Relaxed structures from a DFT study of Fe on Cu's site at the intrinsic stacking fault on (111) in Cu (Fm-3m)

They can include metastable forms and reference structures, such as a clean host or a free molecule. Learned potentials proposed many of the starting structures, and made any amorphous part.

A guest at one site (Cu131Fe, net moment 3 μB), relaxed in r2SCAN:
132
Lattice="7.5852 -4.3793 0 0 8.7586 0 0 0 22.7193" pbc="T T T"
Cu 5.057 -2.92 2.059
Cu 7.574 -2.92 2.059
Cu 3.798 -0.74 2.059
Cu 6.321 -0.73 2.059
Fe 2.528 1.46 2.059
Cu 5.068 1.46 2.059
Cu 6.321 3.649 2.059
Cu 1.258 3.659 2.059
Cu 3.798 3.659 2.059
Cu 0 5.839 2.059
Cu 2.528 5.839 2.059
Cu 1.258 8.019 2.059
Cu 2.528 -1.458 4.124
Cu 5.06 -1.462 4.127
Cu 1.258 0.726 4.126
Cu 3.799 0.726 4.126
Cu 6.325 0.728 4.127
Cu 0.001 2.919 4.124
Cu 2.528 2.927 4.126
Cu 5.055 2.919 4.124
Cu 7.581 2.917 4.127
Cu 1.264 5.114 4.127
Cu 3.793 5.114 4.127
Cu 6.317 5.107 4.127
Cu 3.793 -2.188 6.189
Cu 6.322 -2.191 6.189
Cu 2.528 0.001 6.188
Cu 5.06 -0.002 6.192
Cu 1.265 2.189 6.188
Cu 3.792 2.189 6.188
Cu 6.32 2.189 6.189
Cu 0.001 4.379 6.189
Cu 2.528 4.383 6.192
Cu 5.055 4.379 6.189
Cu 7.582 4.377 6.192
Cu 1.264 6.57 6.189
Cu 5.057 -2.92 8.252
Cu 1.265 -0.729 8.251
Cu 3.792 -0.729 8.251
Cu 6.322 -0.731 8.254
Cu 0 1.46 8.251
Cu 2.528 1.46 8.253
Cu 5.056 1.46 8.251
Cu 1.264 3.649 8.251
Cu 3.792 3.649 8.251
Cu 6.32 3.649 8.254
Cu 0 5.839 8.252
Cu 2.528 5.841 8.254
Cu 6.322 -3.649 10.319
Cu 2.528 -1.459 10.32
Cu 5.056 -1.459 10.319
Cu 1.264 0.73 10.318
Cu 3.793 0.73 10.318
Cu 6.32 0.73 10.319
Cu 0.001 2.919 10.32
Cu 2.528 2.92 10.318
Cu 5.056 2.919 10.32
Cu 1.264 5.108 10.319
Cu 3.793 5.108 10.319
Cu 0.001 7.299 10.319
Cu 5.057 -2.92 12.392
Cu 1.264 -0.729 12.393
Cu 3.793 -0.729 12.393
Cu 6.321 -0.73 12.391
Cu 0 1.459 12.393
Cu 2.528 1.46 12.391
Cu 5.057 1.459 12.393
Cu 1.265 3.65 12.393
Cu 3.792 3.65 12.393
Cu 6.321 3.649 12.391
Cu 0 5.839 12.392
Cu 2.528 5.839 12.391
Cu 6.321 -3.65 14.459
Cu 2.528 -1.459 14.458
Cu 5.057 -1.46 14.459
Cu 1.265 0.73 14.459
Cu 3.792 0.73 14.459
Cu 6.321 0.729 14.459
Cu 0 2.919 14.458
Cu 2.528 2.918 14.459
Cu 5.056 2.919 14.458
Cu 1.265 5.11 14.459
Cu 3.792 5.11 14.459
Cu -0.001 7.299 14.459
Cu 3.793 -2.189 16.521
Cu 6.322 -2.19 16.521
Cu 0.001 0 16.52
Cu 2.528 0 16.522
Cu 5.056 0 16.52
Cu 1.264 2.19 16.522
Cu 3.793 2.19 16.522
Cu 6.32 2.189 16.521
Cu 0.001 4.379 16.521
Cu 2.528 4.379 16.52
Cu 5.056 4.379 16.521
Cu 1.264 6.57 16.521
Cu 5.057 -2.92 18.584
Cu 1.264 -0.729 18.586
Cu 3.792 -0.729 18.586
Cu 6.32 -0.729 18.582
Cu 0 1.46 18.586
Cu 2.528 1.46 18.584
Cu 5.056 1.46 18.586
Cu 1.265 3.649 18.586
Cu 3.792 3.649 18.586
Cu 6.322 3.65 18.582
Cu 0 5.839 18.584
Cu 2.528 5.838 18.582
Cu 6.322 -3.648 20.648
Cu 5.055 -1.459 20.648
Cu 7.582 -1.458 20.645
Cu 1.265 0.73 20.649
Cu 3.792 0.73 20.649
Cu 6.32 0.731 20.648
Cu 2.528 2.919 20.649
Cu 5.06 2.921 20.645
Cu 1.264 5.108 20.648
Cu 3.793 5.108 20.648
Cu 0.001 7.299 20.648
Cu 2.528 7.295 20.645
Cu 6.317 -2.188 22.711
Cu 0.001 0.001 22.714
Cu 2.528 -0.007 22.712
Cu 5.055 0.001 22.714
Cu 7.581 0.002 22.711
Cu 1.258 2.193 22.712
Cu 3.799 2.193 22.712
Cu 6.325 2.192 22.711
Cu 2.528 4.378 22.714
Cu 5.06 4.382 22.711
Cu 1.264 6.565 22.711
Cu 3.793 6.565 22.711

A guest at one site (Cu131Fe, net moment 3.1 μB), relaxed in r2SCAN:
132
Lattice="7.5852 -4.3793 0 0 8.7586 0 0 0 22.7193" pbc="T T T"
Cu 5.057 -2.92 2.057
Cu 1.264 -0.73 2.057
Cu 3.792 -0.729 2.056
Cu 6.321 -0.73 2.057
Cu 0 1.46 2.057
Cu 2.529 1.46 2.057
Cu 5.057 1.46 2.057
Cu 1.264 3.648 2.056
Cu 3.793 3.65 2.057
Cu 6.322 3.65 2.056
Cu 0 5.839 2.057
Cu 2.529 5.839 2.057
Cu 6.32 -3.649 4.119
Cu 5.054 -1.458 4.118
Cu 7.584 -1.459 4.119
Cu 1.264 0.73 4.116
Cu 3.794 0.731 4.119
Cu 6.321 0.73 4.121
Cu 2.53 2.92 4.119
Cu 5.059 2.921 4.118
Cu 1.264 5.106 4.118
Cu 3.793 5.109 4.121
Cu 0 7.297 4.119
Cu 2.528 7.297 4.119
Cu 3.791 -2.189 6.185
Cu 6.317 -2.187 6.178
Cu 2.53 -0.001 6.176
Cu 5.056 0.001 6.185
Cu 1.264 2.191 6.176
Cu 3.797 2.192 6.178
Cu 6.322 2.19 6.185
Cu 0 4.378 6.185
Cu 2.529 4.378 6.185
Cu 5.058 4.38 6.185
Cu 7.584 4.379 6.176
Cu 1.264 6.564 6.178
Cu 5.054 -2.917 8.248
Cu 7.582 -2.918 8.232
Cu 3.788 -0.728 8.25
Cu 6.317 -0.729 8.248
Cu 2.532 1.462 8.232
Cu 5.059 1.463 8.248
Cu 1.264 3.645 8.25
Cu 3.796 3.65 8.248
Cu 6.325 3.652 8.25
Cu 0.001 5.835 8.248
Cu 2.527 5.835 8.248
Cu 1.264 8.025 8.232
Cu 6.317 -3.645 10.318
Cu 5.054 -1.458 10.318
Cu 7.58 -1.459 10.318
Fe 1.264 0.73 10.322
Cu 3.796 0.734 10.318
Cu 6.321 0.73 10.318
Cu 2.534 2.921 10.318
Cu 5.059 2.921 10.318
Cu 1.264 5.106 10.318
Cu 3.793 5.109 10.318
Cu 0.002 7.294 10.318
Cu 2.527 7.294 10.318
Cu 5.055 -2.918 12.394
Cu 7.581 -2.917 12.41
Cu 3.79 -0.728 12.393
Cu 6.319 -0.729 12.394
Cu 2.532 1.462 12.41
Cu 5.059 1.461 12.394
Cu 1.264 3.646 12.393
Cu 3.795 3.65 12.394
Cu 6.324 3.651 12.393
Cu 0 5.837 12.394
Cu 2.528 5.837 12.394
Cu 1.264 8.024 12.41
Cu 2.531 -1.462 14.468
Cu 5.057 -1.46 14.461
Cu 1.264 0.73 14.472
Cu 3.795 0.729 14.468
Cu 6.321 0.73 14.46
Cu 0 2.923 14.468
Cu 2.529 2.923 14.468
Cu 5.056 2.919 14.461
Cu 7.583 2.918 14.468
Cu 1.264 5.11 14.461
Cu 3.793 5.109 14.46
Cu 6.318 5.108 14.468
Cu 3.795 -2.191 16.526
Cu 6.321 -2.19 16.527
Cu 2.529 0 16.528
Cu 5.059 -0.001 16.526
Cu 1.264 2.191 16.528
Cu 3.792 2.189 16.527
Cu 6.319 2.189 16.526
Cu 0 4.382 16.526
Cu 2.528 4.382 16.526
Cu 5.055 4.378 16.526
Cu 7.584 4.379 16.528
Cu 1.264 6.569 16.527
Cu 5.057 -2.92 18.589
Cu 1.264 -0.73 18.589
Cu 3.793 -0.73 18.588
Cu 6.322 -0.73 18.589
Cu 0 1.46 18.589
Cu 2.528 1.46 18.589
Cu 5.056 1.459 18.589
Cu 1.264 3.65 18.588
Cu 3.792 3.649 18.589
Cu 6.321 3.649 18.588
Cu -0.001 5.84 18.589
Cu 2.529 5.84 18.589
Cu 6.321 -3.65 20.651
Cu 2.529 -1.459 20.651
Cu 5.057 -1.46 20.651
Cu 1.264 0.73 20.65
Cu 3.793 0.729 20.651
Cu 6.321 0.73 20.651
Cu 0.001 2.92 20.651
Cu 2.528 2.92 20.651
Cu 5.057 2.919 20.651
Cu 1.264 5.109 20.651
Cu 3.793 5.109 20.651
Cu -0.001 7.299 20.651
Cu 3.792 -2.19 22.714
Cu 6.321 -2.19 22.713
Cu 0.001 0 22.713
Cu 2.528 0 22.713
Cu 5.057 0 22.714
Cu 1.264 2.189 22.713
Cu 3.792 2.189 22.713
Cu 6.321 2.189 22.714
Cu 0 4.379 22.714
Cu 2.529 4.379 22.714
Cu 5.057 4.38 22.714
Cu 1.264 6.569 22.713

A guest at one site (Cu131Fe, net moment 3 μB), relaxed in r2SCAN:
132
Lattice="7.5852 -4.3793 0 0 8.7586 0 0 0 22.7193" pbc="T T T"
Cu 5.057 -2.92 2.057
Cu 1.264 -0.73 2.057
Cu 3.793 -0.73 2.057
Cu 6.319 -0.729 2.054
Cu 0 1.46 2.057
Cu 2.528 1.46 2.055
Cu 5.057 1.46 2.057
Cu 1.264 3.65 2.057
Cu 3.793 3.65 2.057
Cu 6.323 3.651 2.054
Cu 0 5.839 2.057
Cu 2.528 5.837 2.054
Cu 6.322 -3.649 4.121
Cu 5.056 -1.46 4.121
Cu 7.582 -1.458 4.117
Cu 1.264 0.73 4.117
Cu 3.793 0.73 4.117
Cu 6.32 0.731 4.121
Cu 2.528 2.92 4.117
Cu 5.06 2.922 4.117
Cu 1.264 5.108 4.121
Cu 3.793 5.108 4.121
Cu 0.001 7.299 4.121
Cu 2.528 7.295 4.117
Cu 6.319 -2.188 6.185
Cu 0.001 0.001 6.185
Cu 2.528 -0.004 6.177
Cu 5.056 0.001 6.185
Cu 7.583 0.001 6.185
Cu 1.261 2.192 6.177
Cu 3.796 2.192 6.177
Cu 6.323 2.191 6.185
Cu 2.528 4.378 6.185
Cu 5.059 4.38 6.185
Cu 1.264 6.567 6.185
Cu 3.793 6.567 6.185
Cu 5.057 -2.92 8.25
Cu 7.58 -2.919 8.251
Cu 3.795 -0.734 8.251
Cu 6.321 -0.73 8.251
Fe 2.528 1.46 8.254
Cu 5.062 1.46 8.251
Cu 6.321 3.65 8.251
Cu 1.261 3.654 8.251
Cu 3.795 3.654 8.251
Cu 0 5.839 8.25
Cu 2.528 5.839 8.251
Cu 1.262 8.024 8.251
Cu 2.528 -1.459 10.321
Cu 5.058 -1.461 10.32
Cu 1.26 0.727 10.329
Cu 3.797 0.727 10.329
Cu 6.323 0.729 10.32
Cu 0.001 2.919 10.321
Cu 2.528 2.924 10.329
Cu 5.056 2.919 10.321
Cu 7.584 2.918 10.32
Cu 1.264 5.111 10.32
Cu 3.793 5.111 10.32
Cu 6.319 5.109 10.32
Cu 5.057 -2.92 12.393
Cu 7.583 -2.918 12.398
Cu 3.793 -0.732 12.398
Cu 6.32 -0.729 12.393
Cu 2.528 1.46 12.397
Cu 5.059 1.461 12.398
Cu 1.262 3.651 12.398
Cu 3.795 3.651 12.398
Cu 6.322 3.65 12.393
Cu 0 5.839 12.393
Cu 2.528 5.838 12.393
Cu 1.264 8.026 12.398
Cu 5.058 -1.461 14.463
Cu 7.584 -1.459 14.462
Cu 1.264 0.73 14.461
Cu 3.793 0.73 14.461
Cu 6.322 0.73 14.463
Cu 2.528 2.919 14.461
Cu 5.058 2.92 14.462
Cu 7.584 2.919 14.463
Cu 1.264 5.11 14.463
Cu 3.793 5.11 14.463
Cu 6.32 5.109 14.463
Cu 2.528 7.297 14.462
Cu 3.793 -2.189 16.525
Cu 6.321 -2.19 16.525
Cu 0 0 16.523
Cu 2.528 0 16.523
Cu 5.057 0 16.523
Cu 1.264 2.19 16.523
Cu 3.793 2.19 16.523
Cu 6.321 2.189 16.525
Cu 0.001 4.379 16.525
Cu 2.528 4.379 16.523
Cu 5.056 4.379 16.525
Cu 1.264 6.57 16.525
Cu 5.057 -2.92 18.587
Cu 1.264 -0.729 18.587
Cu 3.793 -0.729 18.587
Cu 6.321 -0.73 18.587
Cu 0 1.459 18.587
Cu 2.528 1.46 18.584
Cu 5.057 1.459 18.587
Cu 1.265 3.649 18.587
Cu 3.792 3.649 18.587
Cu 6.321 3.65 18.587
Cu 0 5.839 18.587
Cu 2.528 5.839 18.587
Cu 6.321 -3.649 20.65
Cu 2.528 -1.46 20.649
Cu 5.057 -1.46 20.65
Cu 1.265 0.731 20.649
Cu 3.791 0.731 20.649
Cu 6.321 0.73 20.65
Cu 0 2.919 20.649
Cu 2.528 2.918 20.649
Cu 5.057 2.919 20.649
Cu 1.264 5.109 20.65
Cu 3.793 5.109 20.65
Cu 0 7.299 20.65
Cu 3.793 -2.189 22.713
Cu 6.321 -2.19 22.713
Cu 0.001 0 22.711
Cu 2.528 0 22.713
Cu 5.056 0 22.711
Cu 1.264 2.19 22.713
Cu 3.793 2.19 22.713
Cu 6.321 2.189 22.713
Cu 0 4.379 22.713
Cu 2.528 4.378 22.711
Cu 5.056 4.379 22.713
Cu 1.264 6.569 22.713

A guest at one site (Cu131Fe, net moment 3 μB), relaxed in r2SCAN:
132
Lattice="7.5852 -4.3793 0 0 8.7586 0 0 0 22.7193" pbc="T T T"
Cu 5.053 -2.918 2.054
Cu 1.263 -0.729 2.058
Cu 3.791 -0.729 2.057
Cu 6.321 -0.731 2.057
Cu 0 1.459 2.058
Cu 2.532 1.462 2.054
Cu 5.058 1.46 2.057
Cu 1.264 3.648 2.057
Cu 6.322 3.65 2.058
Cu 3.794 3.65 2.057
Cu 0 5.835 2.054
Cu 2.527 5.84 2.057
Cu 6.315 -3.646 4.12
Cu 2.527 -1.459 4.122
Cu 5.053 -1.457 4.12
Cu 1.27 0.733 4.12
Cu 3.797 0.732 4.12
Cu 6.321 0.725 4.12
Cu 0 2.918 4.122
Cu 2.532 2.922 4.12
Cu 5.058 2.92 4.122
Cu 1.264 5.105 4.12
Cu 3.789 5.111 4.12
Cu 0 7.292 4.12
Cu 3.792 -2.19 6.187
Cu 6.315 -2.18 6.187
Fe 0 0 6.187
Cu 2.54 0 6.187
Cu 5.057 0 6.187
Cu 1.27 2.199 6.187
Cu 3.793 2.19 6.187
Cu 6.315 2.18 6.187
Cu 0 4.379 6.187
Cu 2.528 4.379 6.187
Cu 5.045 4.379 6.187
Cu 1.27 6.559 6.187
Cu 5.058 -2.92 8.252
Cu 1.27 -0.733 8.253
Cu 3.797 -0.732 8.254
Cu 6.321 -0.725 8.254
Cu 0 1.467 8.253
Cu 2.527 1.459 8.252
Cu 5.053 1.457 8.254
Cu 3.789 3.647 8.254
Cu 6.315 3.646 8.253
Cu 1.264 3.654 8.254
Cu 0 5.841 8.252
Cu 2.532 5.837 8.254
Cu 6.322 -3.65 10.319
Cu 2.532 -1.462 10.323
Cu 5.058 -1.46 10.32
Cu 1.263 0.729 10.319
Cu 3.791 0.729 10.32
Cu 6.321 0.731 10.32
Cu 0 2.923 10.323
Cu 2.527 2.919 10.32
Cu 5.053 2.918 10.323
Cu 1.265 5.111 10.32
Cu 3.794 5.108 10.32
Cu 0 7.3 10.319
Cu 5.057 -2.919 12.393
Cu 1.264 -0.73 12.392
Cu 3.794 -0.73 12.395
Cu 6.321 -0.729 12.395
Cu 0 1.46 12.392
Cu 2.529 1.46 12.393
Cu 5.056 1.459 12.395
Cu 3.791 3.649 12.395
Cu 6.321 3.649 12.392
Cu 1.265 3.651 12.395
Cu 0 5.839 12.393
Cu 2.529 5.838 12.395
Cu 6.321 -3.649 14.459
Cu 2.528 -1.46 14.459
Cu 5.058 -1.46 14.461
Cu 1.264 0.73 14.459
Cu 3.792 0.729 14.461
Cu 6.321 0.731 14.461
Cu 0 2.919 14.459
Cu 2.528 2.919 14.461
Cu 5.057 2.92 14.459
Cu 1.264 5.11 14.461
Cu 3.793 5.109 14.461
Cu 0 7.299 14.459
Cu 3.792 -2.19 16.522
Cu 6.322 -2.19 16.523
Cu 0 0 16.521
Cu 2.528 -0.001 16.523
Cu 5.057 0 16.523
Cu 1.264 2.19 16.523
Cu 3.793 2.19 16.522
Cu 6.321 2.19 16.523
Cu 0 4.379 16.522
Cu 2.528 4.379 16.523
Cu 5.057 4.379 16.523
Cu 1.264 6.57 16.523
Cu 5.057 -2.92 18.585
Cu 1.263 -0.729 18.586
Cu 3.793 -0.73 18.586
Cu 6.321 -0.729 18.586
Cu 0 1.459 18.586
Cu 2.528 1.46 18.585
Cu 5.056 1.46 18.586
Cu 1.264 3.65 18.586
Cu 3.792 3.649 18.586
Cu 6.322 3.65 18.586
Cu 0 5.839 18.585
Cu 2.529 5.839 18.586
Cu 6.321 -3.649 20.65
Cu 2.528 -1.459 20.648
Cu 5.058 -1.46 20.649
Cu 1.265 0.73 20.65
Cu 3.792 0.729 20.649
Cu 6.321 0.731 20.649
Cu 0 2.919 20.648
Cu 2.528 2.919 20.649
Cu 5.058 2.92 20.648
Cu 1.264 5.11 20.649
Cu 3.793 5.109 20.649
Cu 0 7.298 20.65
Cu 3.791 -2.189 22.71
Cu 6.321 -2.19 22.714
Cu 0 0 22.712
Cu 2.528 0 22.714
Cu 5.057 0 22.712
Cu 1.264 2.189 22.714
Cu 3.794 2.19 22.71
Cu 6.321 2.19 22.714
Cu 0 4.378 22.71
Cu 2.528 4.379 22.712
Cu 5.057 4.379 22.714
Cu 1.264 6.569 22.714

A guest at one site (Cu131Fe, net moment 3 μB), relaxed in r2SCAN:
132
Lattice="7.5852 -4.3793 0 0 8.7586 0 0 0 22.7193" pbc="T T T"
Cu 5.058 -2.92 2.06
Cu 1.27 -0.733 2.062
Cu 3.796 -0.732 2.063
Cu 6.321 -0.726 2.063
Cu 0 1.467 2.062
Cu 2.527 1.459 2.06
Cu 5.053 1.457 2.063
Cu 3.789 3.647 2.063
Cu 6.315 3.646 2.062
Cu 1.264 3.654 2.063
Cu 0 5.841 2.06
Cu 2.532 5.837 2.063
Cu 6.322 -3.65 4.124
Cu 2.532 -1.462 4.128
Cu 5.058 -1.46 4.125
Cu 1.264 0.729 4.124
Cu 3.792 0.729 4.125
Cu 6.321 0.731 4.125
Cu 0 2.924 4.128
Cu 2.527 2.919 4.125
Cu 5.053 2.918 4.128
Cu 1.264 5.111 4.125
Cu 3.794 5.108 4.125
Cu 0 7.3 4.124
Cu 3.794 -2.19 6.191
Cu 6.321 -2.19 6.188
Cu 0 0 6.19
Cu 2.528 0 6.188
Cu 5.057 0 6.189
Cu 1.264 2.189 6.188
Cu 3.791 2.189 6.191
Cu 6.321 2.19 6.188
Cu 0 4.381 6.191
Cu 2.528 4.379 6.189
Cu 5.057 4.379 6.188
Cu 1.264 6.569 6.188
Cu 5.058 -2.92 8.253
Cu 1.265 -0.73 8.251
Cu 3.792 -0.729 8.251
Cu 6.321 -0.731 8.251
Cu 0 1.46 8.251
Cu 2.528 1.459 8.253
Cu 5.058 1.46 8.251
Cu 1.264 3.649 8.251
Cu 3.793 3.65 8.251
Cu 6.321 3.649 8.251
Cu 0 5.84 8.253
Cu 2.528 5.839 8.251
Cu 6.322 -3.65 10.318
Cu 2.528 -1.46 10.319
Cu 5.056 -1.46 10.318
Cu 1.263 0.729 10.318
Cu 3.793 0.73 10.318
Cu 6.321 0.73 10.318
Cu 0 2.919 10.319
Cu 2.529 2.92 10.318
Cu 5.057 2.92 10.319
Cu 1.264 5.109 10.318
Cu 3.792 5.11 10.318
Cu 0 7.3 10.318
Cu 5.057 -2.92 12.391
Cu 1.263 -0.729 12.391
Cu 3.793 -0.73 12.391
Cu 6.321 -0.73 12.391
Cu 0 1.459 12.391
Cu 2.528 1.46 12.391
Cu 5.056 1.46 12.391
Cu 1.264 3.65 12.391
Cu 3.792 3.649 12.391
Cu 6.322 3.65 12.391
Cu 0 5.839 12.391
Cu 2.529 5.839 12.391
Cu 6.321 -3.649 14.459
Cu 2.528 -1.459 14.457
Cu 5.058 -1.46 14.458
Cu 1.265 0.73 14.459
Cu 3.792 0.729 14.458
Cu 6.321 0.731 14.458
Cu 0 2.919 14.457
Cu 2.528 2.919 14.458
Cu 5.058 2.92 14.457
Cu 1.264 5.11 14.458
Cu 3.793 5.109 14.458
Cu 0 7.298 14.459
Cu 3.791 -2.189 16.518
Cu 6.321 -2.19 16.522
Cu 0 0 16.52
Cu 2.528 0 16.522
Cu 5.057 0 16.52
Cu 1.264 2.189 16.522
Cu 3.794 2.19 16.518
Cu 6.321 2.19 16.522
Cu 0 4.378 16.518
Cu 2.528 4.379 16.52
Cu 5.057 4.379 16.522
Cu 1.264 6.569 16.522
Cu 5.053 -2.918 18.581
Cu 1.264 -0.729 18.585
Cu 3.792 -0.729 18.584
Cu 6.321 -0.731 18.584
Cu 0 1.459 18.585
Cu 2.532 1.462 18.581
Cu 5.058 1.46 18.584
Cu 1.264 3.648 18.584
Cu 6.322 3.65 18.585
Cu 3.794 3.65 18.584
Cu 0 5.835 18.581
Cu 2.527 5.839 18.584
Cu 6.315 -3.646 20.647
Cu 2.527 -1.459 20.649
Cu 5.053 -1.457 20.647
Cu 1.27 0.733 20.647
Cu 3.796 0.732 20.647
Cu 6.321 0.726 20.647
Cu 0 2.918 20.649
Cu 2.532 2.922 20.647
Cu 5.058 2.92 20.649
Cu 1.264 5.105 20.647
Cu 3.789 5.111 20.647
Cu 0 7.292 20.647
Cu 3.793 -2.19 22.714
Cu 6.315 -2.18 22.714
Fe 0 0 22.714
Cu 2.54 0 22.714
Cu 5.057 0 22.714
Cu 1.27 2.199 22.714
Cu 3.793 2.19 22.714
Cu 6.315 2.18 22.714
Cu 0 4.379 22.714
Cu 2.528 4.379 22.714
Cu 5.045 4.379 22.714
Cu 1.27 6.559 22.714
